Relaxed crystal structures

KAlF4 (P-62m), relaxed in r2SCAN:
{"group": "P-62m", "cell": {"a": 8.843, "c": 3.644}, "sites": [["K", "3g", 0.5687, 0, 0.5], ["Al", "3f", 0.2321, 0, 0], ["F", "3f", 0.8327, 0, 0], ["F", "3g", 0.2211, 0, 0.5], ["F", "6j", 0.4497, 0.167, 0]]}

KAlF4 (Ima2), relaxed in r2SCAN:
{"group": "Ima2", "cell": {"a": 7.211, "b": 15.516, "c": 8.813}, "sites": [["K", "4b", 0.25, 0.0154, 0], ["K", "4b", 0.25, 0.2184, 0.3728], ["K", "4b", 0.25, 0.7092, 0.817], ["Al", "4a", 0, 0, 0.3346], ["Al", "8c", 0.0015, 0.1143, 0.6806], ["F", "4a", 0, 0, 0.7359], ["F", "4b", 0.25, 0.0261, 0.3421], ["F", "4b", 0.25, 0.1031, 0.6417], ["F", "4b", 0.25, 0.615, 0.209], ["F", "8c", 0.0022, 0.2213, 0.6181], ["F", "8c", 0.0333, 0.5807, 0.6993], ["F", "8c", 0.0375, 0.1411, 0.8702], ["F", "8c", 0.0392, 0.58, 0.9837]]}

KAlF4 (Cm), no spin, relaxed in r2SCAN:
{"group": "Cm", "cell": {"a": 17.991, "b": 7.202, "c": 8.855, "beta": 120.3}, "sites": [["K", "2a", 0.0154, 0, 0.0154], ["K", "2a", 0.2244, 0, 0.8489], ["K", "2a", 0.7902, 0, 0.4854], ["K", "2a", 0.4889, 0, 0.9906], ["K", "2a", 0.2823, 0, 0.3952], ["K", "2a", 0.707, 0, 0.8844], ["Al", "4b", -0.0029, 0.2499, 0.663], ["Al", "4b", 0.1148, 0.2499, 0.4417], ["Al", "4b", 0.8874, 0.2519, 0.202], ["F", "4b", 0.0018, 0.2226, 0.2704], ["F", "4b", 0.0764, 0.289, 0.5958], ["F", "4b", 0.9159, 0.2153, 0.4309], ["F", "4b", 0.078, 0.2816, 0.8809], ["F", "4b", 0.9168, 0.2168, 0.7157], ["F", "4b", 0.1455, 0.2155, 0.2855], ["F", "4b", 0.8664, 0.2844, 0.9893], ["F", "4b", 0.2196, 0.2739, 0.6177], ["F", "4b", 0.7793, 0.2755, 0.1445], ["F", "2a", 0.0217, 0, 0.6778], ["F", "2a", 0.1166, 0, 0.4856], ["F", "2a", 0.8753, 0, 0.1714], ["F", "2a", 0.4716, 0, 0.6309], ["F", "2a", 0.6033, 0, 0.3948], ["F", "2a", 0.4089, 0, 0.255]]}

KAlF4 (Cm), relaxed in r2SCAN:
{"group": "Cm", "cell": {"a": 17.992, "b": 7.201, "c": 8.854, "beta": 120.29}, "sites": [["K", "2a", 0.0154, 0, 0.0154], ["K", "2a", 0.2249, 0, 0.8493], ["K", "2a", 0.7903, 0, 0.4856], ["K", "2a", 0.4894, 0, 0.9915], ["K", "2a", 0.2825, 0, 0.3954], ["K", "2a", 0.7071, 0, 0.8847], ["Al", "4b", -0.0028, 0.2499, 0.6634], ["Al", "4b", 0.115, 0.25, 0.4422], ["Al", "4b", 0.8877, 0.2518, 0.2024], ["F", "4b", 0.0021, 0.2219, 0.271], ["F", "4b", 0.0765, 0.2891, 0.5963], ["F", "4b", 0.916, 0.2153, 0.4311], ["F", "4b", 0.0781, 0.2817, 0.8814], ["F", "4b", 0.9169, 0.2167, 0.716], ["F", "4b", 0.1458, 0.2156, 0.2862], ["F", "4b", 0.8668, 0.2845, 0.9898], ["F", "4b", 0.2197, 0.2747, 0.6183], ["F", "4b", 0.7795, 0.2758, 0.1447], ["F", "2a", 0.0218, 0, 0.6782], ["F", "2a", 0.1171, 0, 0.4867], ["F", "2a", 0.8754, 0, 0.1715], ["F", "2a", 0.4716, 0, 0.6313], ["F", "2a", 0.6032, 0, 0.3946], ["F", "2a", 0.4094, 0, 0.2555]]}

K3AlF6 (R-3), relaxed in r2SCAN:
{"group": "R-3", "cell": {"a": 6.118, "c": 14.294}, "sites": [["K", "3a", 0, 0, 0], ["K", "6c", 0, 0, 0.2564], ["Al", "3b", 0, 0, 0.5], ["F", "18f", 0.065, 0.2684, 0.5733]]}

Na3AlF6 (R-3), no spin, relaxed in r2SCAN:
{"group": "R-3", "cell": {"a": 5.541, "c": 13.343}, "sites": [["Al", "3a", 0, 0, 0], ["Na", "3b", 0, 0, 0.5], ["Na", "6c", 0, 0, 0.2306], ["F", "18f", 0.2414, 0.2845, 0.0791]]}

RbAlF4 (Ima2), relaxed in r2SCAN:
{"group": "Ima2", "cell": {"a": 7.326, "b": 15.752, "c": 9.082}, "sites": [["Rb", "4b", 0.25, 0.0017, 0], ["Rb", "4b", 0.25, 0.2124, 0.3547], ["Rb", "4b", 0.25, 0.717, 0.8565], ["Al", "4a", 0, 0, 0.3446], ["Al", "8c", 0.0008, 0.1129, 0.6835], ["F", "4a", 0, 0, 0.733], ["F", "4b", 0.25, 0.0114, 0.3539], ["F", "4b", 0.25, 0.1059, 0.6649], ["F", "4b", 0.25, 0.6102, 0.1926], ["F", "8c", 0.0002, 0.2188, 0.6252], ["F", "8c", 0.0136, 0.5815, 0.7144], ["F", "8c", 0.0146, 0.1376, 0.8708], ["F", "8c", 0.0168, 0.5803, 0.9901]]}

KAlF4 (P-62m), relaxed in LDA:
{"group": "P-62m", "cell": {"a": 8.615, "c": 3.599}, "sites": [["K", "3g", 0.5688, 0, 0.5], ["Al", "3f", 0.236, 0, 0], ["F", "3f", 0.8291, 0, 0], ["F", "3g", 0.224, 0, 0.5], ["F", "6j", 0.4575, 0.17, 0]]}
